Relaxed structures from a DFT study of these cases:
- an O vacancy with added NH near the interface of amorphous HfO2 on amorphous In2O3
- an O vacancy near the interface of amorphous HfO2 on amorphous In2O3

They can include metastable forms and reference structures, such as a clean host or a free molecule. Learned potentials proposed many of the starting structures, and made any amorphous part.

A periodic cell (HHf40In52NO157, charge +4), relaxed in r2SCAN:
251
Lattice="11 0 0 0 11 0 0 0 26.2338" pbc="T T T"
O 10.893 9.493 0.025
Hf 5.473 5.514 0.244
Hf 7.719 8.188 0.242
O 5.865 9.515 0.219
O 9.529 7.215 0.33
O 10.931 4.56 0.37
O 1.079 0.809 0.534
In 9.811 0.23 0.619
O 3.809 6.487 0.586
O 7.706 0.868 0.689
In 1.732 5.687 0.698
O 2.678 3.67 0.967
O 2.841 9.657 1.235
In 5.7 0.366 1.351
In 0.72 2.89 1.36
In 4.405 8.309 1.452
O 3.75 1.282 1.562
O 6.435 7.322 1.67
O 8.662 9.416 1.675
O 9.875 1.981 1.866
In 10.684 8.377 1.939
In 7.9 2.894 1.981
O 5.566 4.655 2.03
O 1.439 7.274 2.145
In 2.124 0.184 2.497
O 6.078 2.042 2.592
In 4.187 3.106 2.625
O 0.945 4.747 2.836
O 8.165 4.719 3.127
O 0.192 10.22 3.082
O 5.563 10.177 3.188
O 1.304 1.969 3.271
In 7.441 9.221 3.31
In 6.297 6.052 3.426
O 4.291 7.459 3.446
In 10.111 5.393 3.55
O 9.94 7.487 3.726
In 2.37 6.476 3.783
In 10.246 1.465 3.919
O 8.221 2.017 4.029
O 3.479 4.54 4.103
In 6.305 0.984 4.535
O 7.066 7.64 4.503
O 2.663 10.59 4.519
O 4.314 2.033 4.603
In 1.577 3.61 4.584
O 10.402 3.486 4.841
In 4.228 9.078 4.842
O 7.86 10.474 4.912
In 0.772 9.617 5.044
In 8.121 3.75 5.238
O 2.229 8.086 5.263
O 6.302 5.092 5.366
O 1.29 5.61 5.5
In 8.871 7.578 5.594
O 10.685 0.503 5.699
O 9.168 5.555 5.668
In 4.733 3.743 5.78
In 3.203 0.91 6.117
O 5.087 10.723 6.128
O 6.67 2.476 6.156
O 1.833 2.604 6.408
O 10.317 8.902 6.469
In 8.959 10.592 6.631
O 4.575 7.957 6.667
In 10.768 4.836 6.791
In 2.604 6.752 6.928
In 5.967 6.38 7.108
O 4.117 5.226 7.208
O 7.538 7.944 7.172
In 0.322 1.624 7.515
O 4.21 2.37 7.455
O 1.86 10.918 7.578
O 9.808 3.154 7.656
In 5.693 9.419 7.833
In 6.055 1.479 7.86
O 1.482 5.019 8.09
O 7.398 10.831 8.061
O 10.107 0.122 8.389
O 1.538 7.713 8.431
In 2.939 3.651 8.499
O 9.779 6.012 8.48
In 0.385 9.4 8.501
O 7.172 5.25 8.595
O 4.694 0.009 8.981
In 8.145 7.275 9.082
O 5.943 7.784 9.138
O 1.505 2.161 9.347
In 9.009 4.059 9.361
In 0.588 6.185 9.522
In 2.679 0.359 9.556
O 6.528 2.394 9.67
O 9.584 8.823 9.67
In 8.645 10.875 9.95
O 4.052 4.266 10.127
In 6.068 4.436 10.158
O 1.38 9.962 10.374
O 10.726 4.506 10.539
O 9.372 1.846 10.607
In 5.483 0.964 10.82
O 6.685 10.217 10.816
In 0.37 2.582 11.114
O 3.571 7.383 11.135
O 7.931 4.346 11.248
O 7.854 7.351 11.24
In 5.659 7.954 11.16
O 3.515 1.168 11.353
O 0.547 7.046 11.399
In 9.719 8.23 11.739
O 5.735 5.814 11.83
In 2.006 8.569 11.758
In 3.641 5.425 11.863
O 1.992 4.142 11.961
O 9.008 10.243 12.089
In 8.361 2.618 12.318
O 6.579 1.469 12.585
In 0.198 5.295 12.643
In 7.623 5.861 12.834
O 0.842 1.39 12.867
In 7.067 10.387 12.912
In 2.872 2.371 12.981
O 10.264 3.508 13.003
H 5.463 2.662 13.059
O 5.778 8.765 13.108
O 0.264 8.987 13.217
O 4.768 3.343 13.281
O 9.506 6.707 13.329
O 3.083 8.844 13.528
In 10.276 10.83 13.605
O 9.032 1.521 14.021
O 3.955 5.902 14.045
O 7.303 4.075 14.24
O 0.883 6.264 14.424
O 3.456 0.944 14.46
O 1.707 3.69 14.471
Hf 0.173 2.53 14.686
Hf 4.585 8.138 14.667
In 2.111 10.273 14.682
O 6.378 6.711 14.81
Hf 5.373 4.593 14.898
Hf 10.569 7.774 14.92
O 9.14 9.303 14.918
O 6.612 10.868 14.96
O 0.47 0.434 15.267
Hf 2.411 5.453 15.477
Hf 8.059 2.468 15.578
O 9.743 3.692 15.659
O 1.127 8.662 15.787
N 6.37 9.651 15.76
Hf 4.732 0.804 15.961
O 3.743 3.932 15.985
O 3.763 9.698 15.958
O 6.03 2.459 16.074
O 3.5 7.125 16.231
O 9.342 6.512 16.267
O 9.149 1.008 16.503
Hf 7.365 6.814 16.607
Hf 8.35 10.168 16.621
O 0.875 2.428 16.7
O 5.927 5.282 16.79
O 5.997 10.356 17.003
O 1.753 5.064 17.335
Hf 2.498 8.533 17.348
O 3.59 1.222 17.45
Hf 9.523 4.713 17.369
Hf 0.152 0.685 17.515
O 8.123 3.251 17.526
O 10.141 9.72 17.475
O 7.568 8.442 17.623
Hf 2.588 3.129 17.655
O 1.653 10.333 17.943
Hf 6.356 3.955 18.16
O 0.953 7.458 18.212
O 7.825 5.635 18.305
O 4.498 3.358 18.564
O 8.078 10.737 18.701
O 10.709 4.48 18.855
O 1.55 1.634 18.988
O 10.105 1.574 19.035
Hf 10.436 8.569 19.128
O 3.522 9.026 19.114
Hf 6.424 9.71 19.077
Hf 3.007 0.158 19.348
Hf 1.352 5.82 19.442
O 5.92 7.838 19.496
O 5.076 0.078 19.646
O 2.199 3.879 19.603
O 3.291 6.209 19.673
O 9.12 7.335 19.886
Hf 0.286 2.92 20.147
O 6.186 4.551 20.113
Hf 7.233 6.479 20.319
Hf 8.871 0.647 20.364
O 10.486 10.066 20.39
Hf 4.138 3.705 20.54
O 7.206 1.893 20.585
Hf 4.089 7.654 20.647
O 0.579 7.601 20.699
O 3.662 1.738 20.844
O 7.059 10.194 21.018
O 2.129 10.636 21.08
O 0.393 4.989 21.187
O 9.612 2.501 21.318
O 8.536 5.166 21.306
Hf 5.652 0.832 21.516
O 5.537 6.656 21.619
Hf 7.514 3.534 21.864
Hf 9.974 6.593 21.91
O 1.152 2.514 21.956
O 3.235 4.725 21.993
O 7.87 7.591 22.021
Hf 0.908 9.293 21.99
O 5.412 2.888 22.145
O 2.825 8.055 22.164
O 9.126 0.19 22.329
Hf 2.533 1.061 22.71
O 10.045 8.578 22.728
O 4.293 10.888 22.656
Hf 8.02 9.575 22.885
Hf 1.352 4.435 23.04
O 0.725 0.286 23.177
Hf 10.231 1.717 23.207
O 6.528 4.776 23.232
O 0.619 6.434 23.285
O 6.761 0.317 23.493
O 8.253 2.767 23.514
Hf 6.609 6.78 23.485
Hf 4.48 4.376 23.628
O 6.153 8.806 23.624
O 3.003 2.785 23.794
O 9.162 6.276 23.912
O 10.798 3.563 23.978
O 1.226 8.959 23.981
Hf 2.676 7.266 24.13
O 4.679 6.372 24.153
O 2.549 5.199 24.49
Hf 5.018 10.273 24.503
O 2.996 0.373 24.758
Hf 10.478 7.853 24.771
O 8.55 9 24.8
O 9.401 1.058 24.963
O 3.59 8.867 25.03
Hf 7.433 1.713 25.071
In 9.39 4.638 25.234
O 5.426 1.107 25.522
O 4.962 3.839 25.514
O 6.949 6.537 25.51
O 1.292 7.316 25.687
Hf 1.857 9.991 25.727
In 3.487 2.196 25.838
O 7.846 3.533 26.139

A periodic cell (HHf40In52NO157, charge +3, net moment 1 μB), relaxed in r2SCAN:
251
Lattice="11 0 0 0 11 0 0 0 26.2338" pbc="T T T"
Hf 7.707 8.168 0.206
O 5.829 9.488 0.233
Hf 5.598 5.468 0.308
O 9.52 7.191 0.267
O 10.96 4.586 0.394
O 1.053 0.84 0.55
In 1.804 5.685 0.522
O 3.902 6.431 0.518
In 9.811 0.247 0.633
O 7.7 0.906 0.737
O 2.692 3.68 0.981
O 2.787 9.672 1.112
In 5.701 0.347 1.382
In 0.731 2.914 1.397
In 4.322 8.286 1.367
O 3.757 1.278 1.581
O 6.491 7.206 1.616
O 8.659 9.39 1.638
O 9.879 1.997 1.905
In 10.726 8.328 1.863
In 7.892 2.869 2.029
O 1.498 7.211 2.042
O 5.594 4.597 2.086
In 2.108 0.149 2.448
O 6.081 2.006 2.654
In 4.195 3.067 2.673
O 0.957 4.71 2.886
O 0.203 10.156 3.04
O 8.18 4.689 3.16
O 5.599 10.165 3.218
O 1.32 1.935 3.286
In 7.482 9.22 3.298
In 6.315 6.028 3.445
O 4.301 7.444 3.369
In 10.122 5.359 3.569
In 2.373 6.414 3.722
O 9.99 7.464 3.693
In 10.26 1.46 3.948
O 8.227 1.988 4.088
O 3.502 4.504 4.131
O 7.094 7.629 4.472
O 2.675 10.549 4.491
In 6.323 0.939 4.59
In 1.596 3.573 4.613
O 4.333 1.992 4.65
In 4.247 9.031 4.815
O 10.414 3.453 4.881
O 7.89 10.426 4.94
In 0.782 9.559 4.998
O 2.256 8.03 5.204
In 8.133 3.717 5.297
O 6.325 5.052 5.389
O 1.306 5.583 5.499
In 8.89 7.559 5.571
O 10.712 0.454 5.697
O 9.191 5.538 5.674
In 4.764 3.684 5.825
In 3.215 0.848 6.119
O 5.098 10.655 6.145
O 6.684 2.423 6.24
O 1.859 2.552 6.417
O 10.347 8.859 6.452
O 4.596 7.888 6.644
In 8.988 10.548 6.658
In 10.793 4.814 6.8
In 2.63 6.701 6.89
O 4.133 5.167 7.214
In 5.979 6.314 7.166
O 7.56 7.888 7.162
In 0.346 1.583 7.523
O 4.212 2.29 7.51
O 1.893 10.88 7.591
O 9.832 3.117 7.655
In 5.71 9.332 7.846
In 6.053 1.409 7.953
O 1.512 4.974 8.081
O 7.42 10.76 8.11
O 10.136 0.078 8.398
O 1.582 7.671 8.397
In 2.957 3.607 8.534
O 9.832 5.98 8.488
In 0.438 9.363 8.497
O 7.209 5.149 8.595
O 4.737 10.887 9.037
In 8.187 7.22 9.067
O 5.983 7.683 9.15
O 1.517 2.121 9.364
In 9.069 4.039 9.361
In 0.66 6.151 9.53
In 2.721 0.332 9.563
O 9.64 8.765 9.644
O 6.475 2.246 9.808
In 8.667 10.791 9.984
O 4.087 4.325 10.093
In 6.106 4.328 10.179
O 1.423 9.924 10.37
O 10.792 4.474 10.528
O 9.366 1.768 10.623
In 5.529 0.721 10.948
O 6.716 9.988 10.942
In 0.329 2.534 11.108
O 7.991 4.23 11.203
O 7.964 7.264 11.215
O 3.687 7.441 11.223
In 5.784 7.926 11.226
O 3.562 1.147 11.341
O 0.696 7.007 11.404
In 9.828 8.181 11.704
In 2.081 8.603 11.819
O 2.1 4.182 11.932
In 3.726 5.472 11.856
O 5.823 5.714 11.851
O 9.069 10.193 12.063
In 8.34 2.505 12.359
O 6.661 1.179 12.69
In 0.336 5.257 12.69
In 7.819 5.742 12.747
O 0.867 1.379 12.826
In 2.877 2.38 12.921
O 10.285 3.509 12.97
H 5.521 2.491 13.138
In 7.214 10.161 13.144
O 0.262 8.944 13.196
O 9.663 6.652 13.273
O 5.862 8.616 13.264
O 4.848 3.172 13.391
O 3.126 9.013 13.552
In 10.36 10.816 13.553
O 7.406 3.736 14.013
O 9.15 1.506 14.061
O 4.082 5.834 14.117
O 1.679 3.688 14.38
O 3.415 1.022 14.466
O 0.953 6.249 14.533
O 6.936 6.214 14.631
Hf 0.141 2.525 14.677
Hf 5.642 4.601 14.782
Hf 4.502 8.147 14.829
O 8.953 9.347 14.806
In 2.176 10.356 14.799
Hf 10.577 7.735 14.903
O 0.472 0.462 15.248
N 6.588 0.44 15.485
Hf 2.496 5.304 15.475
Hf 8.098 2.478 15.624
O 9.737 3.747 15.673
O 1.048 8.737 15.758
Hf 4.609 1.546 15.929
O 3.696 3.55 15.957
O 6.112 8.514 16.003
O 3.692 9.61 16.079
O 6.116 2.983 16.156
O 3.312 7.077 16.211
O 9.358 6.661 16.29
Hf 7.233 7.017 16.517
O 9.192 1.067 16.555
Hf 8.306 10.242 16.583
O 6.153 0.127 16.747
O 0.863 2.447 16.674
O 5.719 5.541 16.687
Hf 9.458 4.853 17.337
O 1.83 5.027 17.339
Hf 2.381 8.526 17.325
O 10.137 9.851 17.342
Hf 0.114 0.725 17.517
O 3.556 1.232 17.539
O 8.091 3.39 17.555
Hf 2.501 3.094 17.753
O 7.981 8.577 17.815
O 1.609 10.376 17.921
Hf 6.269 4.171 18.026
O 0.754 7.417 18.105
O 7.69 5.774 18.238
O 4.454 3.466 18.541
O 7.992 10.955 18.655
O 10.678 4.501 18.789
Hf 10.158 8.513 18.89
O 1.49 1.655 19.019
O 10.079 1.603 19.073
Hf 6.499 9.761 19.117
O 3.318 9.033 19.156
Hf 2.934 0.149 19.354
Hf 1.275 5.837 19.391
O 5.899 7.87 19.362
O 3.225 6.228 19.573
O 2.14 3.893 19.67
O 5.017 10.961 19.681
O 9.094 7.194 19.924
O 6.156 4.556 20.084
Hf 0.216 2.958 20.176
O 10.346 9.943 20.227
Hf 7.177 6.469 20.268
Hf 8.862 0.676 20.375
Hf 4.116 3.718 20.525
Hf 4.048 7.662 20.524
O 0.507 7.526 20.572
O 7.169 1.853 20.663
O 3.658 1.738 20.794
O 7.106 10.17 20.992
O 0.31 4.96 21.176
O 1.918 10.746 21.152
O 9.549 2.53 21.349
O 8.457 5.153 21.308
Hf 5.579 0.848 21.517
O 5.5 6.705 21.525
Hf 0.851 9.143 21.771
Hf 7.457 3.532 21.873
Hf 9.915 6.55 21.858
O 1.078 2.488 21.983
O 3.201 4.756 21.978
O 7.821 7.603 22.012
O 2.768 8.077 22.016
O 5.352 2.898 22.151
O 9.241 0.164 22.339
O 10.018 8.556 22.641
O 4.231 10.899 22.662
Hf 2.46 1.08 22.797
Hf 8.036 9.582 22.87
Hf 1.324 4.451 23.026
O 6.454 4.815 23.204
O 0.672 6.489 23.175
Hf 10.202 1.78 23.28
Hf 6.489 6.835 23.406
O 6.742 0.362 23.463
O 8.211 2.825 23.553
Hf 4.434 4.415 23.62
O 6.151 8.859 23.617
O 0.781 0.568 23.736
O 2.968 2.836 23.797
O 1.179 9.043 23.816
O 9.236 6.289 23.897
O 10.757 3.652 23.989
O 4.562 6.45 23.971
Hf 2.626 7.322 23.999
O 2.493 5.239 24.512
Hf 5.014 10.32 24.503
Hf 10.469 7.891 24.689
O 3.115 0.439 24.817
O 8.562 9.022 24.773
O 3.531 8.919 24.913
O 9.335 1.112 25.011
Hf 7.407 1.781 25.104
In 9.384 4.728 25.3
O 6.912 6.562 25.415
O 4.972 3.87 25.499
O 5.461 1.127 25.566
O 1.28 7.384 25.595
Hf 1.788 10.089 25.569
In 3.515 2.242 25.863
O 7.803 3.624 26.196
O 10.87 9.512 26.215

A periodic cell (HHf40In52NO157, charge +4, net moment 2 μB), relaxed in r2SCAN:
251
Lattice="11 0 0 0 11 0 0 0 26.2338" pbc="T T T"
O 7.756 3.709 0.001
Hf 7.708 8.148 0.217
Hf 5.745 5.398 0.334
O 9.535 7.187 0.264
O 5.803 9.434 0.301
O 10.968 4.599 0.428
In 1.853 5.658 0.469
O 4.002 6.338 0.481
O 1.029 0.869 0.566
In 9.79 0.253 0.654
O 7.694 0.934 0.754
O 2.703 3.673 0.99
O 2.73 9.715 1.091
In 4.162 8.241 1.241
In 5.707 0.318 1.419
In 0.735 2.918 1.397
O 3.772 1.28 1.606
O 6.66 7.044 1.6
O 8.662 9.401 1.638
In 10.78 8.316 1.831
O 9.873 2.014 1.933
O 1.601 7.226 1.982
In 7.883 2.868 2.059
O 5.648 4.533 2.124
In 2.104 0.173 2.447
O 6.105 1.966 2.702
In 4.224 3.05 2.699
O 0.99 4.738 2.909
O 0.216 10.157 3.035
O 8.216 4.663 3.206
O 1.332 1.956 3.3
O 4.339 7.454 3.28
In 7.51 9.222 3.305
O 5.642 10.188 3.291
In 6.358 6.008 3.445
In 10.143 5.365 3.564
In 2.416 6.404 3.684
O 10.058 7.474 3.688
In 10.283 1.48 3.958
O 3.545 4.502 4.148
O 8.249 1.978 4.152
O 7.126 7.62 4.469
O 2.701 10.566 4.492
In 6.362 0.933 4.636
In 1.633 3.59 4.621
O 4.376 1.991 4.693
In 4.276 9.035 4.736
O 10.455 3.465 4.924
In 0.811 9.555 4.971
O 7.912 10.388 4.993
O 2.292 8.034 5.15
In 8.179 3.714 5.344
O 6.364 5.036 5.402
O 1.355 5.599 5.504
In 8.928 7.59 5.555
O 10.746 0.473 5.702
O 9.214 5.568 5.685
In 4.81 3.673 5.852
In 3.254 0.841 6.131
O 5.134 10.662 6.164
O 6.738 2.415 6.334
O 1.93 2.584 6.44
O 10.386 8.881 6.456
O 4.63 7.877 6.566
In 9.023 10.575 6.676
In 10.824 4.861 6.789
In 2.679 6.718 6.848
In 6.017 6.321 7.126
O 7.581 7.922 7.148
O 4.168 5.167 7.229
In 0.368 1.638 7.486
O 4.264 2.266 7.558
O 1.913 10.896 7.586
O 9.852 3.174 7.675
In 5.729 9.338 7.764
In 6.09 1.411 8.049
O 1.522 4.986 8.084
O 7.463 10.767 8.215
O 10.191 0.134 8.384
O 1.64 7.695 8.36
In 0.473 9.374 8.446
In 2.968 3.61 8.488
O 9.853 6.066 8.502
O 7.221 5.144 8.594
In 8.187 7.295 9.063
O 5.966 7.701 9.078
O 4.717 10.838 9.051
O 1.527 2.139 9.344
In 9.101 4.159 9.351
In 0.718 6.198 9.511
In 2.684 0.342 9.557
O 9.658 8.83 9.602
O 6.475 2.117 10.029
In 8.793 10.896 9.973
O 4.082 4.192 10.108
In 6.105 4.271 10.136
O 1.41 9.912 10.365
O 10.796 4.543 10.539
O 9.425 1.824 10.698
In 5.386 0.564 10.969
In 0.441 2.627 11.105
In 5.575 7.848 11.098
O 7.995 4.336 11.212
O 3.535 7.302 11.202
O 7.93 7.415 11.211
O 6.491 9.895 11.223
O 3.483 1.09 11.417
O 0.678 7.042 11.384
In 9.887 8.2 11.634
O 5.784 5.724 11.674
In 2.075 8.616 11.841
In 3.723 5.323 11.895
O 2.025 4.114 11.961
O 9.03 10.19 12.005
In 8.488 2.705 12.395
In 0.292 5.321 12.657
In 7.647 5.914 12.724
O 0.851 1.403 12.832
H 5.399 2.946 12.854
O 10.317 3.567 13.011
O 6.248 1.063 13.138
In 2.843 2.316 13.065
O 4.643 3.474 13.145
In 7.366 9.45 13.138
O 5.876 8.068 13.205
O 0.258 8.997 13.183
O 9.588 6.742 13.25
O 3.211 9.074 13.521
In 10.346 10.871 13.478
O 9.105 1.495 14.005
O 7.173 3.419 13.983
N 6.391 0.346 14.143
O 4.096 5.899 14.166
O 1.669 3.697 14.449
O 0.925 6.303 14.446
O 3.519 1.033 14.597
Hf 0.128 2.542 14.708
O 6.972 5.879 14.694
O 8.861 9.278 14.732
Hf 4.479 8.018 14.77
In 2.178 10.383 14.777
Hf 5.478 4.381 14.926
Hf 10.573 7.736 14.909
O 0.437 0.463 15.22
Hf 2.454 5.391 15.505
Hf 8.033 2.406 15.632
O 9.657 3.682 15.646
O 1.112 8.745 15.695
O 6.15 8.338 15.812
O 3.701 3.853 15.982
O 3.807 9.741 16.073
Hf 4.766 0.681 16.184
O 5.984 2.561 16.162
O 9.373 6.566 16.231
O 3.295 7.149 16.254
O 9.071 0.942 16.508
Hf 7.235 6.864 16.497
Hf 8.301 10.081 16.611
O 0.83 2.424 16.691
O 5.743 5.391 16.766
O 6.339 10.743 17.116
O 10.189 9.758 17.245
Hf 9.437 4.791 17.333
O 1.705 5.039 17.321
Hf 2.312 8.553 17.374
Hf 0.074 0.707 17.521
O 8.052 3.307 17.514
O 3.598 1.213 17.598
Hf 2.536 3.118 17.691
O 8.009 8.398 17.718
O 1.622 10.429 17.871
Hf 6.265 4.031 18.102
O 0.718 7.482 18.102
O 7.72 5.679 18.257
O 4.425 3.41 18.566
O 10.625 4.489 18.812
O 8.299 10.576 18.804
Hf 10.098 8.574 18.931
O 1.48 1.662 19.008
Hf 6.479 9.814 19.034
O 10.045 1.599 19.064
O 3.275 9.08 19.153
O 5.893 7.934 19.332
Hf 2.909 0.173 19.424
Hf 1.234 5.841 19.378
O 3.165 6.302 19.508
O 2.132 3.908 19.619
O 4.99 10.942 19.764
O 9.052 7.242 19.947
O 6.127 4.543 20.088
Hf 0.214 2.949 20.17
Hf 7.159 6.487 20.244
O 10.481 9.971 20.262
Hf 8.871 0.66 20.442
Hf 4.093 3.686 20.543
Hf 4.033 7.691 20.491
O 7.177 1.877 20.608
O 0.471 7.505 20.558
O 3.625 1.736 20.836
O 7.1 10.262 21.037
O 0.304 4.948 21.171
O 1.927 10.756 21.205
O 8.435 5.167 21.286
O 9.558 2.528 21.371
O 5.48 6.716 21.466
Hf 5.615 0.828 21.554
Hf 0.846 9.127 21.756
Hf 7.452 3.544 21.874
Hf 9.901 6.548 21.858
O 1.075 2.49 21.993
O 3.188 4.756 21.961
O 7.79 7.613 22.02
O 2.766 8.101 21.99
O 5.363 2.894 22.155
O 9.274 0.16 22.382
O 10.007 8.55 22.627
O 4.243 10.919 22.702
Hf 2.469 1.099 22.822
Hf 8.025 9.586 22.879
Hf 1.32 4.459 23.015
O 0.701 6.51 23.133
O 6.434 4.845 23.179
Hf 10.209 1.806 23.314
Hf 6.426 6.867 23.377
O 6.754 0.393 23.509
O 8.203 2.855 23.568
Hf 4.426 4.434 23.622
O 6.137 8.892 23.627
O 0.796 0.613 23.817
O 2.975 2.856 23.802
O 1.163 9.07 23.812
O 9.284 6.285 23.899
O 4.507 6.487 23.882
O 10.764 3.676 24.01
Hf 2.6 7.342 23.974
O 2.491 5.248 24.509
Hf 5.003 10.33 24.532
Hf 10.462 7.903 24.682
O 3.13 0.468 24.837
O 8.565 9.024 24.778
O 3.508 8.926 24.946
O 9.326 1.166 25.048
Hf 7.391 1.807 25.116
In 9.397 4.756 25.33
O 6.9 6.589 25.359
O 5.013 3.854 25.476
Hf 1.744 10.156 25.536
O 5.468 1.107 25.614
O 1.264 7.366 25.58
In 3.548 2.26 25.877
O 10.86 9.528 26.219

A periodic cell (HHf40In52NO157, charge +3, net moment 1 μB), relaxed in r2SCAN:
251
Lattice="11 0 0 0 11 0 0 0 26.2338" pbc="T T T"
Hf 7.707 8.148 0.209
Hf 5.715 5.409 0.328
O 9.528 7.184 0.265
O 5.808 9.447 0.286
O 10.966 4.588 0.415
In 1.841 5.658 0.47
O 3.981 6.354 0.481
O 1.033 0.855 0.567
In 9.796 0.247 0.652
O 7.693 0.925 0.752
O 2.696 3.669 0.99
O 2.743 9.693 1.1
In 4.21 8.243 1.272
In 5.7 0.324 1.412
In 0.729 2.914 1.408
O 3.76 1.273 1.602
O 6.607 7.079 1.598
O 8.658 9.394 1.638
In 10.761 8.308 1.839
O 9.87 2.003 1.935
O 1.565 7.203 1.994
In 7.88 2.862 2.054
O 5.624 4.545 2.117
In 2.098 0.157 2.452
O 6.09 1.973 2.694
In 4.207 3.049 2.697
O 0.968 4.713 2.908
O 0.207 10.142 3.038
O 8.198 4.664 3.193
O 1.321 1.939 3.305
O 4.32 7.447 3.301
In 7.5 9.224 3.305
O 5.624 10.18 3.275
In 6.341 6.009 3.446
In 10.13 5.352 3.577
In 2.393 6.395 3.695
O 10.037 7.462 3.69
In 10.266 1.468 3.968
O 8.231 1.976 4.138
O 3.52 4.496 4.146
O 7.115 7.619 4.462
O 2.679 10.553 4.5
In 6.338 0.928 4.633
In 1.612 3.575 4.629
O 4.347 1.986 4.685
In 4.256 9.028 4.76
O 10.431 3.451 4.918
In 0.788 9.546 4.986
O 7.899 10.397 4.983
O 2.27 8.021 5.16
In 8.15 3.707 5.338
O 6.341 5.035 5.4
O 1.321 5.585 5.502
In 8.91 7.571 5.561
O 10.725 0.456 5.712
O 9.199 5.548 5.68
In 4.786 3.669 5.851
In 3.224 0.836 6.139
O 5.102 10.65 6.159
O 6.705 2.408 6.312
O 1.887 2.562 6.444
O 10.361 8.865 6.459
O 4.605 7.876 6.588
In 8.999 10.555 6.688
In 10.8 4.83 6.802
In 2.647 6.705 6.862
In 5.988 6.313 7.148
O 7.565 7.891 7.147
O 4.143 5.162 7.221
In 0.347 1.603 7.523
O 4.233 2.268 7.546
O 1.898 10.888 7.61
O 9.83 3.141 7.677
In 5.699 9.339 7.795
In 6.062 1.406 8.038
O 1.512 4.977 8.08
O 7.427 10.751 8.176
O 10.145 0.108 8.412
O 1.598 7.682 8.366
In 2.948 3.598 8.514
O 9.838 6.015 8.488
In 0.449 9.372 8.49
O 7.204 5.129 8.6
In 8.185 7.251 9.053
O 5.956 7.694 9.088
O 4.724 10.853 9.074
O 1.514 2.123 9.366
In 9.071 4.102 9.369
In 0.686 6.174 9.516
In 2.701 0.335 9.589
O 9.636 8.796 9.617
O 6.463 2.157 9.96
In 8.697 10.831 10.009
O 4.069 4.245 10.098
In 6.09 4.279 10.166
O 1.414 9.908 10.382
O 10.784 4.506 10.527
O 9.378 1.781 10.7
In 5.445 0.619 11.02
In 0.387 2.588 11.123
In 5.654 7.866 11.125
O 6.633 9.955 11.117
O 7.976 4.285 11.231
O 3.58 7.344 11.206
O 7.938 7.317 11.179
O 3.513 1.107 11.417
O 0.662 7.022 11.385
O 5.787 5.734 11.714
In 9.839 8.171 11.665
In 2.067 8.591 11.848
In 3.722 5.364 11.894
O 2.039 4.133 11.953
O 9.059 10.16 12.042
In 8.408 2.631 12.41
In 0.292 5.29 12.666
In 7.677 5.856 12.745
O 0.878 1.389 12.833
O 6.438 1.333 12.91
H 5.405 2.737 13.024
O 10.296 3.534 12.981
In 2.86 2.353 13.051
O 4.712 3.42 13.183
O 5.877 8.233 13.194
O 0.261 8.961 13.186
In 7.296 9.714 13.213
O 9.592 6.7 13.264
O 3.191 9.059 13.534
In 10.384 10.85 13.481
O 9.164 1.494 14.017
N 6.636 0.626 14.074
O 7.268 3.579 14.08
O 4.082 5.909 14.141
O 1.651 3.713 14.436
O 0.929 6.308 14.438
O 3.565 1.034 14.557
Hf 0.113 2.536 14.702
O 6.888 6.016 14.667
Hf 4.511 8.035 14.759
O 8.906 9.268 14.773
In 2.208 10.399 14.778
Hf 5.489 4.428 14.91
Hf 10.572 7.741 14.905
O 0.466 0.46 15.224
Hf 2.451 5.407 15.492
Hf 7.988 2.362 15.611
O 9.662 3.655 15.652
O 1.111 8.75 15.701
O 6.145 8.38 15.859
O 3.692 3.873 15.976
Hf 4.815 0.734 16.136
O 3.83 9.755 16.061
O 5.96 2.628 16.198
O 9.367 6.554 16.229
O 3.312 7.156 16.244
O 9.118 0.95 16.516
Hf 7.239 6.892 16.494
Hf 8.348 10.095 16.612
O 0.854 2.43 16.681
O 5.749 5.419 16.763
O 6.379 10.784 17.077
Hf 9.434 4.768 17.315
O 1.712 5.056 17.321
O 10.218 9.771 17.288
Hf 2.333 8.564 17.35
Hf 0.098 0.718 17.515
O 8.047 3.291 17.503
O 3.625 1.226 17.559
Hf 2.553 3.129 17.666
O 8.028 8.417 17.738
O 1.654 10.442 17.857
Hf 6.266 4.035 18.073
O 0.743 7.491 18.108
O 7.722 5.677 18.253
O 4.428 3.42 18.564
O 10.629 4.487 18.803
O 8.292 10.61 18.805
Hf 10.121 8.563 18.939
O 1.501 1.666 19.001
Hf 6.49 9.822 19.002
O 10.066 1.596 19.071
O 3.294 9.079 19.147
O 5.908 7.94 19.338
Hf 2.929 0.18 19.396
Hf 1.245 5.839 19.363
O 3.181 6.292 19.525
O 2.139 3.911 19.612
O 5.008 10.96 19.734
O 9.069 7.224 19.947
O 6.138 4.534 20.084
Hf 0.228 2.952 20.158
Hf 7.167 6.479 20.228
O 10.479 9.965 20.275
Hf 8.881 0.663 20.44
Hf 4.101 3.694 20.534
Hf 4.046 7.694 20.487
O 7.187 1.874 20.618
O 0.483 7.509 20.561
O 3.639 1.738 20.826
O 7.094 10.256 21.03
O 0.309 4.952 21.167
O 1.944 10.752 21.188
O 8.437 5.168 21.296
O 9.569 2.531 21.37
Hf 5.617 0.828 21.534
O 5.49 6.705 21.465
Hf 0.857 9.132 21.756
Hf 7.455 3.543 21.87
Hf 9.908 6.548 21.852
O 1.087 2.492 21.986
O 3.191 4.751 21.965
O 7.796 7.614 22.015
O 2.779 8.098 21.993
O 5.367 2.893 22.154
O 9.27 0.159 22.383
O 10.013 8.549 22.631
O 4.252 10.919 22.694
Hf 2.473 1.093 22.809
Hf 8.022 9.583 22.868
Hf 1.324 4.459 23.009
O 0.703 6.507 23.137
O 6.44 4.835 23.19
Hf 10.215 1.802 23.306
Hf 6.437 6.857 23.37
O 6.76 0.381 23.514
O 8.207 2.849 23.566
Hf 4.43 4.425 23.617
O 6.137 8.881 23.625
O 0.798 0.604 23.793
O 2.98 2.846 23.802
O 1.17 9.064 23.813
O 9.281 6.283 23.898
O 4.517 6.476 23.887
O 10.767 3.672 24.002
Hf 2.608 7.336 23.974
O 2.492 5.244 24.508
Hf 5.008 10.329 24.526
Hf 10.463 7.9 24.679
O 3.127 0.456 24.835
O 8.563 9.022 24.775
O 3.516 8.922 24.938
O 9.336 1.162 25.047
Hf 7.398 1.795 25.11
In 9.392 4.742 25.319
O 6.9 6.583 25.364
O 4.998 3.859 25.482
Hf 1.758 10.133 25.545
O 5.465 1.114 25.607
O 1.268 7.37 25.58
In 3.537 2.253 25.874
O 7.759 3.692 26.229
O 10.863 9.52 26.219
